Relaxed structures: NiAl(110) on TiO2-ended SrTiO3(001) (cubic perovskite structure)

The metal film is strained to fit the substrate, and the learned potential PET-MAD placed it. DFT then relaxed the substrate's upper half and the film's two nearest planes, with the rest of the film rigid.

The substrate's slab alone (27 O, 9 Sr and 9 Ti atoms), relaxed in r2SCAN+rVV10:
45
Lattice="3.8971 3.8971 0 -7.7941 3.8971 0 0 0 29.3051" pbc="T T F"
O -1.949 1.948 5.5
O 1.948 1.949 5.5
O -1.949 5.846 5.5
Sr 0.001 0.001 5.688
Sr -3.896 3.898 5.688
Sr 0.001 3.898 5.688
O -3.897 1.949 7.446
Ti -1.947 1.949 7.401
O 0 1.949 7.446
Ti 1.95 1.949 7.401
O -5.844 3.897 7.447
O -1.947 3.897 7.447
O 1.95 3.897 7.447
O -3.897 5.846 7.446
Ti -1.947 5.846 7.401
Sr 0 0 9.417
O -1.949 1.948 9.417
O 1.949 1.949 9.417
Sr -3.897 3.897 9.417
Sr 0 3.897 9.417
O -1.949 5.846 9.417
Ti -1.968 1.927 11.332
Ti 1.928 1.927 11.331
Ti -1.969 5.826 11.331
O -3.887 1.962 11.354
O 0.01 1.962 11.351
O -5.832 3.908 11.351
O -1.936 3.907 11.354
O 1.962 3.907 11.351
O -3.888 5.86 11.351
O -1.93 1.958 13.314
O 1.96 1.96 13.315
O -1.939 5.863 13.314
Sr -3.914 3.878 13.422
Sr -0.019 3.881 13.421
Sr 3.878 3.877 13.422
Ti -1.995 1.899 15.152
Ti 1.899 1.898 15.152
O -3.855 1.987 15.238
O 0.039 1.984 15.248
O -5.811 3.939 15.247
O -1.91 3.938 15.239
O 1.985 3.935 15.243
Ti -1.998 5.798 15.151
O -3.858 5.882 15.243

The substrate's slab alone (27 O, 9 Sr and 9 Ti atoms), relaxed in r2SCAN+rVV10:
45
Lattice="3.8971 3.8971 0 -7.7941 3.8971 0 0 0 29.3051" pbc="T T F"
O -1.949 1.948 5.5
O 1.948 1.949 5.5
O -1.949 5.846 5.5
Sr 0.001 0.001 5.688
Sr -3.896 3.898 5.688
Sr 0.001 3.898 5.688
O -3.897 1.949 7.446
Ti -1.947 1.949 7.401
O 0 1.949 7.446
Ti 1.95 1.949 7.401
O -5.844 3.897 7.447
O -1.947 3.897 7.447
O 1.95 3.897 7.447
O -3.897 5.846 7.446
Ti -1.947 5.846 7.401
Sr 0 0 9.417
O -1.949 1.948 9.417
O 1.949 1.949 9.417
Sr -3.897 3.897 9.417
Sr 0 3.897 9.417
O -1.949 5.846 9.417
Ti -1.934 1.936 11.333
Ti -5.831 5.833 11.333
Ti -1.934 5.833 11.333
O -3.904 1.956 11.353
O -0.007 1.956 11.353
O -5.855 3.903 11.353
O -1.957 3.903 11.353
O 1.94 3.903 11.353
O -3.904 5.854 11.353
O -1.961 1.96 13.315
O 1.936 1.96 13.315
O -1.961 5.858 13.315
Sr -3.88 3.88 13.422
Sr 0.017 3.88 13.422
Sr -3.88 7.777 13.422
Ti -1.9 1.9 15.153
O -3.938 1.986 15.244
O -0.041 1.986 15.244
O -5.883 3.938 15.244
O -1.986 3.938 15.244
O 1.911 3.938 15.244
Ti -5.797 5.797 15.153
Ti -1.9 5.797 15.153
O -3.938 5.883 15.244

The strained film alone (16 Al and 16 Ni atoms), relaxed in r2SCAN+rVV10:
32
Lattice="3.8971 3.8971 0 -7.7941 3.8971 0 0 0 29.3051" pbc="T T F"
Al -0.456 2.66 17.348
Al -5.328 3.635 17.348
Al 1.492 4.609 17.348
Al -3.379 5.583 17.348
Ni 0.031 0.224 17.531
Ni 1.979 2.173 17.531
Ni -2.892 3.147 17.531
Ni -0.943 5.096 17.531
Al 1.005 1.199 19.475
Ni -1.431 1.686 19.492
Al -3.866 2.173 19.475
Al 2.953 3.147 19.475
Ni 0.518 3.634 19.492
Al -1.918 4.122 19.475
Ni -4.354 4.609 19.492
Ni -2.405 6.557 19.492
Ni 0.031 0.224 21.521
Ni 1.979 2.173 21.521
Al -0.456 2.66 21.521
Ni -2.892 3.147 21.521
Al -5.328 3.634 21.521
Al 1.492 4.608 21.521
Ni -0.943 5.095 21.521
Al -3.379 5.583 21.521
Al 1.005 1.198 23.542
Ni -1.431 1.685 23.542
Al -3.866 2.173 23.542
Al 2.954 3.147 23.542
Ni 0.518 3.634 23.542
Al -1.918 4.121 23.542
Ni -4.353 4.608 23.542
Ni -2.405 6.557 23.542
